Relaxed surfaces of Ir4GaGe3 (Pm)

Miller indices refer to the conventional cell with roughly a = 5.6 Å, b = 3.4 Å, c = 6.3 Å, beta = 90.0°. A slab's termination, or an adsorbate's site, needn't be the most stable one. Unless it was free, the lattice is the bulk crystal's, which may come from another functional.

A (011) slab (3 Ga, 9 Ge and 12 Ir atoms), relaxed in RPBE with the first 14 atoms held:
24
Lattice="5.61 0 0 0.0234 7.3143 0 0 0 22.8735" pbc="T T F"
Ge 3.859 0.533 6.168
Ga 4.565 4.195 6.23
Ir 0.067 2.072 6.905
Ir 2.739 5.788 6.968
Ir 2.826 2.574 7.122
Ir 5.592 6.29 7.161
Ge 1.079 4.147 8.03
Ge 1.703 0.536 8.072
Ga 4.51 2.269 9.121
Ge 3.946 5.903 9.107
Ir 0.043 0.173 10.039
Ir 2.789 3.911 10.087
Ir 2.835 0.61 10.296
Ir 0.014 4.296 10.313
Ge 1.12 2.203 11.244
Ge 1.686 5.907 11.302
Ga 4.506 0.307 12.302
Ge 3.915 3.969 12.306
Ir 2.764 1.915 13.244
Ir 0.052 5.518 13.266
Ir 5.557 2.4 13.411
Ir 2.888 6.009 13.467
Ge 1.038 0.294 14.125
Ge 1.759 3.944 14.228

A (011) slab with H added as an adsorbate (3 Ga, 9 Ge, 1 H and 12 Ir atoms), relaxed in RPBE with the first 14 atoms held:
25
Lattice="5.61 0 0 0.0234 7.3143 0 0 0 22.8735" pbc="T T F"
Ge 1.759 3.956 6.159
Ge 1.037 0.297 6.26
Ir 2.891 6.019 6.921
Ir 5.553 2.407 6.957
Ir 2.756 1.922 7.141
Ir 0.061 5.525 7.14
Ga 4.507 0.32 8.073
Ge 3.914 3.975 8.069
Ge 1.093 2.208 9.137
Ge 1.715 5.916 9.107
Ir 2.835 0.61 10.077
Ir 0.014 4.296 10.06
Ir 0.043 0.173 10.334
Ir 2.789 3.911 10.286
Ga 4.492 2.271 11.277
Ge 3.96 5.91 11.256
Ge 1.687 0.524 12.297
Ge 1.105 4.101 12.327
Ir 5.6 6.251 13.195
Ir 2.811 2.484 13.398
Ir 2.729 5.77 13.383
Ir 0.028 2.06 13.555
Ga 4.533 4.19 14.144
Ge 3.892 0.44 14.276
H 1.489 2.391 14.551

A (011) slab with H added as an adsorbate (3 Ga, 9 Ge, 1 H and 12 Ir atoms), relaxed in RPBE with the first 14 atoms held:
25
Lattice="5.61 0 0 0.0234 7.3143 0 0 0 22.8735" pbc="T T F"
Ge 1.759 3.956 6.159
Ge 1.037 0.297 6.26
Ir 2.891 6.019 6.921
Ir 5.553 2.407 6.957
Ir 2.756 1.922 7.141
Ir 0.061 5.525 7.14
Ga 4.507 0.32 8.073
Ge 3.914 3.975 8.069
Ge 1.093 2.208 9.137
Ge 1.715 5.916 9.107
Ir 2.835 0.61 10.077
Ir 0.014 4.296 10.06
Ir 0.043 0.173 10.334
Ir 2.789 3.911 10.286
Ga 4.47 2.262 11.281
Ge 3.981 5.909 11.251
Ge 1.741 0.511 12.32
Ge 1.077 4.125 12.36
Ir 5.591 6.288 13.229
Ir 2.819 2.546 13.271
Ir 0.062 2.012 13.449
Ir 2.759 5.768 13.351
Ga 4.572 4.163 14.142
Ge 3.856 0.502 14.395
H 3.673 0.467 15.949

A (011) slab with OH added as an adsorbate (3 Ga, 9 Ge, 1 H, 12 Ir and 1 O atoms), relaxed in RPBE with the first 14 atoms held:
26
Lattice="5.61 0 0 0.0234 7.3143 0 0 0 22.8735" pbc="T T F"
Ge 3.859 0.533 6.168
Ga 4.565 4.195 6.23
Ir 0.067 2.072 6.905
Ir 2.739 5.788 6.968
Ir 2.826 2.574 7.122
Ir 5.592 6.29 7.161
Ge 1.079 4.147 8.03
Ge 1.703 0.536 8.072
Ga 4.51 2.269 9.121
Ge 3.946 5.903 9.107
Ir 0.043 0.173 10.039
Ir 2.789 3.911 10.087
Ir 2.835 0.61 10.296
Ir 0.014 4.296 10.313
Ge 1.136 2.213 11.241
Ge 1.681 5.908 11.284
Ga 4.51 0.334 12.31
Ge 3.888 3.98 12.316
Ir 2.752 1.931 13.249
Ir 0.056 5.516 13.249
Ir 5.56 2.438 13.388
Ir 2.881 6.023 13.419
Ge 1.03 0.306 14.126
Ge 1.756 3.968 14.365
O 1.833 4.053 16.185
H 2.104 3.192 16.549

A (011) slab with OH added as an adsorbate (3 Ga, 9 Ge, 1 H, 12 Ir and 1 O atoms), relaxed in RPBE with the first 14 atoms held:
26
Lattice="5.61 0 0 0.0234 7.3143 0 0 0 22.8735" pbc="T T F"
Ge 1.759 3.956 6.159
Ge 1.037 0.297 6.26
Ir 2.891 6.019 6.921
Ir 5.553 2.407 6.957
Ir 2.756 1.922 7.141
Ir 0.061 5.525 7.14
Ga 4.507 0.32 8.073
Ge 3.914 3.975 8.069
Ge 1.093 2.208 9.137
Ge 1.715 5.916 9.107
Ir 2.835 0.61 10.077
Ir 0.014 4.296 10.06
Ir 0.043 0.173 10.334
Ir 2.789 3.911 10.286
Ga 4.466 2.262 11.299
Ge 3.976 5.908 11.25
Ge 1.729 0.524 12.309
Ge 1.089 4.117 12.355
Ir 5.592 6.286 13.21
Ir 2.821 2.535 13.307
Ir 2.753 5.78 13.35
Ir 0.067 2.026 13.462
Ga 4.566 4.178 14.138
Ge 3.869 0.489 14.38
O 3.761 0.314 16.197
H 3.467 1.151 16.594
